Relaxed point defects in AgCuHgSiSe4 (I-4)

Each is one defect in a periodic cell, named by the atoms that it adds and removes. Nearby atoms may have rearranged, and its site needn't be the most stable one. Unless it was free, the lattice is the bulk crystal's, which may come from another functional.

Rh in place of one Si atom (Ag6Cu6Hg6RhSe24Si5, charge -2, atomic moments summing to 0.8 μB), loosely relaxed in r2SCAN:
48
Lattice="2.9323 -8.797 -5.6034 2.9323 8.797 -5.6034 8.797 -2.9323 5.6034" pbc="T T T"
Hg 6.022 -3.109 -8.53
Se 7.39 -1.161 -7.065
Se 4.338 -4.665 -6.989
Se 4.289 1.239 -6.959
Cu 5.941 -5.878 -5.663
Ag 2.962 -2.895 -5.594
Cu 5.849 -0.007 -5.648
Ag 8.733 -2.648 -5.441
Se 4.702 4.242 -4.385
Se 6.984 1.581 -4.335
Se 4.717 -7.392 -4.213
Se 7.059 -4.284 -4.197
Se 4.669 -1.52 -4.164
Se 10.637 -1.444 -4.15
Se 13.082 -4.24 -4.087
Hg 8.203 4.99 -3.149
Hg 8.649 0.061 -2.999
Hg 8.861 -5.89 -2.945
Si 5.907 -8.799 -2.825
Hg 2.976 -5.889 -2.786
Si 5.86 -2.904 -2.806
Si 11.76 -2.904 -2.778
Rh 6.125 3.181 -2.716
Hg 2.985 0.113 -2.524
Se 10.251 -10.095 -1.61
Se 10.274 1.764 -1.495
Se 7.311 -7.6 -1.436
Se 4.48 -4.076 -1.394
Se 10.352 -4.104 -1.43
Se 1.307 -1.719 -1.405
Se 7.245 -1.699 -1.408
Se 4.6 1.791 -1.388
Se 7.181 4.149 -0.763
Ag 11.689 -11.572 -0.058
Cu 8.941 -8.802 -0.11
Ag 5.858 -5.913 -0.054
Cu 2.866 -2.872 -0.024
Cu 8.832 -2.843 -0.03
Ag 11.613 0.072 -0.034
Ag 5.87 0.038 0.063
Cu 9.03 2.999 0.118
Se 7.674 -4.494 1.322
Se 10.036 -7.256 1.403
Se 4.145 -1.392 1.407
Se 10.024 -1.384 1.439
Se 7.733 1.372 1.392
Si 8.796 -5.869 2.758
Si 8.807 -0.057 2.853

Rh in place of one Si atom (Ag6Cu6Hg6RhSe24Si5, atomic moments summing to 0.8 μB), loosely relaxed in r2SCAN:
48
Lattice="2.9323 -8.797 -5.6034 2.9323 8.797 -5.6034 8.797 -2.9323 5.6034" pbc="T T T"
Hg 5.923 -2.957 -8.529
Hg 5.843 2.926 -8.318
Se 4.335 -4.613 -7.035
Se 7.426 -1.212 -7.023
Se 4.271 1.184 -6.967
Cu 5.816 -5.889 -5.638
Ag 8.821 -2.94 -5.593
Ag 14.637 -2.893 -5.572
Cu 5.879 -0.048 -5.638
Ag 8.795 2.892 -5.585
Se 7.039 1.477 -4.281
Se 4.679 4.343 -4.306
Se 4.653 -7.399 -4.176
Se 7.046 -4.332 -4.228
Se 12.926 -4.307 -4.192
Se 4.655 -1.56 -4.197
Se 10.566 -1.556 -4.225
Hg 8.743 -0.046 -2.955
Hg 8.828 -5.886 -2.875
Si 5.874 -8.786 -2.803
Si 5.867 -2.937 -2.818
Si 11.717 -2.942 -2.789
Rh 5.869 2.931 -2.786
Si 11.694 2.908 -2.817
Hg 2.895 -0.069 -2.672
Hg 8.878 5.905 -2.654
Se 10.288 1.701 -1.46
Se 10.398 -9.909 -1.388
Se 7.267 -7.578 -1.41
Se 4.489 -4.115 -1.385
Se 10.311 -4.125 -1.416
Se 1.305 -1.765 -1.356
Se 7.234 -1.725 -1.403
Se 4.374 1.686 -1.406
Se 7.342 4.214 -1.384
Cu 8.846 2.988 -0.057
Cu 8.806 -8.763 -0.015
Ag 11.71 -5.848 -0.007
Cu 2.919 -2.884 -0.016
Cu 8.786 -2.897 -0.014
Ag 5.785 -0.001 -0.031
Ag 11.669 0.067 0.021
Se 7.626 1.38 1.324
Se 9.998 -7.253 1.418
Se 7.598 -4.471 1.403
Se 4.14 -1.388 1.433
Se 10.005 -1.399 1.417
Si 8.833 0.034 2.764

Cr in place of one Si atom (Ag6CrCu6Hg6Se24Si5, charge +2), relaxed in r2SCAN:
48
Lattice="2.9323 -8.797 -5.6034 2.9323 8.797 -5.6034 8.797 -2.9323 5.6034" pbc="T T T"
Hg 5.769 -2.89 -8.376
Si 8.795 -0.022 -8.409
Se 4.332 -4.667 -6.988
Se 7.445 -1.252 -7.01
Se 4.317 1.208 -6.985
Cu 5.878 -5.894 -5.632
Ag 8.864 -2.978 -5.57
Ag 14.629 -2.916 -5.581
Cu 5.899 -0.036 -5.642
Ag 8.721 2.875 -5.571
Ag 2.927 2.975 -5.593
Cu 5.818 5.874 -5.631
Se 4.685 -7.442 -4.217
Se 7.072 -4.333 -4.202
Se 12.892 -4.298 -4.217
Se 4.697 -1.558 -4.209
Se 10.576 -1.552 -4.217
Se 4.683 4.347 -4.167
Se 6.998 1.485 -4.141
Hg 2.962 -5.889 -2.804
Si 5.887 -2.948 -2.795
Si 11.723 -2.939 -2.777
Hg 2.92 -0.1 -2.818
Hg 8.876 -0.093 -2.752
Cr 5.866 2.941 -2.841
Hg 8.778 -5.895 -2.75
Se 4.499 1.78 -1.463
Se 7.281 4.141 -1.536
Se 10.37 -9.939 -1.387
Se 7.219 -7.613 -1.376
Se 4.476 -4.128 -1.401
Se 10.323 -4.123 -1.394
Se 1.334 -1.729 -1.379
Se 7.214 -1.696 -1.363
Se 10.322 1.757 -1.411
Cu 8.758 2.974 -0.057
Cu 8.804 -8.76 -0.012
Ag 11.721 -5.844 0.004
Cu 8.788 -2.887 -0.008
Ag 5.795 0.047 0.07
Se 10.01 -7.256 1.407
Se 7.591 -4.51 1.354
Se 4.111 -1.426 1.4
Se 10.029 -1.384 1.412
Se 7.604 1.407 1.39
Hg 5.999 -2.836 2.744
Si 8.796 -5.873 2.773
Si 8.816 0.011 2.776

Cr in place of one Si atom (Ag6CrCu6Hg6Se24Si5, atomic moments summing to 1.8 μB), relaxed in r2SCAN:
48
Lattice="2.9323 -8.797 -5.6034 2.9323 8.797 -5.6034 8.797 -2.9323 5.6034" pbc="T T T"
Hg 5.873 -2.974 -8.446
Si 8.801 -0.015 -8.411
Hg 5.858 2.922 -8.33
Se 4.316 -4.662 -6.995
Se 7.43 -1.236 -7.023
Se 4.286 1.183 -6.971
Cu 5.836 -5.887 -5.598
Ag 8.821 -2.946 -5.565
Ag 14.643 -2.909 -5.577
Cu 5.887 -0.045 -5.645
Ag 8.783 2.913 -5.594
Se 7.087 1.454 -4.25
Se 4.653 4.377 -4.283
Se 4.651 -7.418 -4.17
Se 7.055 -4.335 -4.195
Se 12.933 -4.313 -4.185
Se 4.676 -1.561 -4.205
Se 10.575 -1.557 -4.214
Hg 8.809 -0.036 -2.865
Cr 5.862 2.924 -2.865
Hg 8.817 -5.903 -2.817
Si 5.873 -2.936 -2.803
Si 11.726 -2.947 -2.79
Hg 2.985 -0.001 -2.72
Hg 8.812 5.846 -2.72
Se 10.357 -9.965 -1.409
Se 7.246 -7.601 -1.399
Se 4.476 -4.102 -1.383
Se 10.324 -4.127 -1.405
Se 1.342 -1.7 -1.423
Se 7.237 -1.716 -1.392
Se 4.449 1.745 -1.369
Se 10.329 1.744 -1.434
Se 7.272 4.139 -1.389
Cu 8.813 -8.771 -0.021
Ag 11.718 -5.853 0.009
Cu 2.886 -2.866 -0.044
Cu 8.792 -2.898 -0.015
Ag 5.826 0.012 0.022
Ag 11.684 0.039 0.019
Cu 8.826 2.979 -0.031
Se 10.003 -7.26 1.414
Se 7.599 -4.474 1.385
Se 4.13 -1.398 1.41
Se 10.01 -1.401 1.419
Se 7.632 1.385 1.369
Si 8.787 -5.866 2.771
Si 8.816 0.001 2.78

Cr in place of one Si atom (Ag6CrCu6Hg6Se24Si5, charge -2, atomic moments summing to 3.2 μB), relaxed in r2SCAN:
48
Lattice="2.9323 -8.797 -5.6034 2.9323 8.797 -5.6034 8.797 -2.9323 5.6034" pbc="T T T"
Hg 6.03 -3.074 -8.528
Si 8.8 -0.038 -8.407
Hg 5.842 2.909 -8.33
Se 4.337 -4.641 -7.013
Se 7.422 -1.24 -7.029
Se 4.264 1.177 -6.942
Cu 5.877 -0.052 -5.668
Cu 5.805 -5.894 -5.575
Ag 14.614 -2.91 -5.569
Ag 8.804 -2.925 -5.543
Se 7.05 1.511 -4.352
Se 4.714 4.296 -4.385
Se 7.036 -4.338 -4.201
Se 4.672 -1.56 -4.205
Se 10.572 -1.545 -4.181
Se 4.633 -7.437 -4.142
Se 12.976 -4.333 -4.109
Hg 8.721 0.056 -2.98
Hg 8.829 -5.907 -2.845
Si 5.866 -2.929 -2.817
Si 11.739 -2.942 -2.78
Cr 5.874 2.912 -2.757
Si 11.688 2.932 -2.836
Hg 2.956 0 -2.67
Hg 8.821 5.838 -2.648
Se 10.297 1.743 -1.464
Se 10.384 -9.927 -1.398
Se 7.243 -7.606 -1.414
Se 4.481 -4.082 -1.401
Se 10.331 -4.124 -1.405
Se 1.299 -1.716 -1.422
Se 7.256 -1.724 -1.434
Se 4.391 1.662 -1.296
Se 7.326 4.208 -1.298
Cu 2.896 -2.852 -0.07
Cu 8.8 -8.766 -0.016
Ag 5.858 -5.856 -0.012
Ag 11.723 -5.859 0.007
Cu 8.789 -2.898 -0.024
Ag 5.86 -0.026 0.027
Ag 11.655 0.055 0.001
Cu 8.868 3.003 0.009
Se 9.991 -7.247 1.418
Se 7.606 -4.474 1.37
Se 4.122 -1.409 1.424
Se 9.99 -1.387 1.414
Se 7.658 1.377 1.356
Si 8.836 0.021 2.788

Cr in place of one Si atom (Ag6CrCu6Hg6Se24Si5, charge -1, atomic moments summing to 2.6 μB), relaxed in r2SCAN:
48
Lattice="2.9323 -8.797 -5.6034 2.9323 8.797 -5.6034 8.797 -2.9323 5.6034" pbc="T T T"
Hg 5.963 -3.045 -8.507
Si 8.803 -0.021 -8.416
Hg 5.866 2.919 -8.33
Se 4.315 -4.652 -7.01
Se 7.431 -1.247 -7.048
Se 4.29 1.187 -6.96
Cu 5.865 -0.085 -5.689
Cu 5.844 -5.896 -5.633
Ag 14.634 -2.904 -5.59
Ag 8.749 2.89 -5.56
Ag 8.78 -2.894 -5.503
Se 7.009 1.434 -4.303
Se 4.651 4.289 -4.345
Se 4.658 -7.417 -4.179
Se 7.035 -4.347 -4.198
Se 4.662 -1.572 -4.203
Se 10.578 -1.536 -4.178
Se 12.983 -4.313 -4.125
Hg 8.755 0.029 -2.936
Hg 8.819 -5.9 -2.843
Si 5.858 -2.94 -2.809
Si 11.739 -2.94 -2.781
Si 11.7 2.929 -2.824
Cr 5.99 2.996 -2.799
Hg 2.982 0.021 -2.665
Hg 8.811 5.845 -2.705
Se 10.354 -9.952 -1.409
Se 7.239 -7.595 -1.404
Se 4.473 -4.105 -1.381
Se 10.33 -4.128 -1.409
Se 1.332 -1.714 -1.418
Se 7.241 -1.726 -1.421
Se 10.305 1.744 -1.443
Se 4.468 1.756 -1.405
Se 7.357 4.253 -1.237
Cu 8.8 -8.768 -0.021
Ag 11.711 -5.864 0.013
Cu 2.878 -2.879 -0.027
Cu 8.78 -2.906 -0.029
Ag 5.826 0.013 -0.023
Ag 11.642 0.008 -0.007
Cu 8.882 2.978 0.037
Se 9.992 -7.261 1.424
Se 7.591 -4.481 1.376
Se 4.137 -1.392 1.401
Se 9.979 -1.412 1.422
Se 7.631 1.377 1.362
Si 8.816 0.005 2.783

Cr in place of one Si atom (Ag6CrCu6Hg6Se24Si5, charge +1, atomic moments summing to 1 μB), relaxed in r2SCAN:
48
Lattice="2.9323 -8.797 -5.6034 2.9323 8.797 -5.6034 8.797 -2.9323 5.6034" pbc="T T T"
Hg 5.866 -2.953 -8.441
Si 8.798 -0.023 -8.413
Hg 5.866 2.919 -8.341
Se 4.328 -4.666 -6.997
Se 7.437 -1.242 -7.013
Se 4.295 1.181 -6.973
Cu 5.849 -5.903 -5.611
Ag 8.836 -2.958 -5.565
Ag 14.642 -2.907 -5.582
Cu 5.895 -0.044 -5.639
Ag 8.769 2.912 -5.597
Se 4.632 4.39 -4.272
Se 4.651 -7.422 -4.171
Se 7.064 -4.336 -4.2
Se 12.935 -4.313 -4.185
Se 4.678 -1.551 -4.202
Se 10.571 -1.552 -4.211
Se 7.102 1.45 -4.24
Hg 8.805 -0.041 -2.859
Cr 5.862 2.93 -2.874
Hg 8.812 -5.893 -2.801
Si 5.875 -2.942 -2.808
Si 11.732 -2.94 -2.793
Hg 2.984 -0.007 -2.718
Hg 8.823 5.848 -2.714
Se 10.36 -9.962 -1.407
Se 7.244 -7.604 -1.406
Se 4.471 -4.098 -1.391
Se 10.33 -4.114 -1.401
Se 1.334 -1.7 -1.429
Se 7.231 -1.715 -1.395
Se 4.461 1.734 -1.376
Se 10.312 1.748 -1.436
Se 7.277 4.14 -1.399
Cu 8.809 -8.765 -0.018
Ag 11.721 -5.853 0.003
Cu 2.87 -2.872 -0.045
Cu 8.788 -2.891 -0.002
Ag 5.82 0.005 0.032
Ag 11.692 0.045 -0.002
Cu 8.811 2.973 -0.023
Se 10.007 -7.257 1.419
Se 7.586 -4.476 1.381
Se 4.129 -1.42 1.419
Se 10.024 -1.395 1.421
Se 7.623 1.383 1.377
Si 8.777 -5.867 2.77
Si 8.818 0.004 2.781
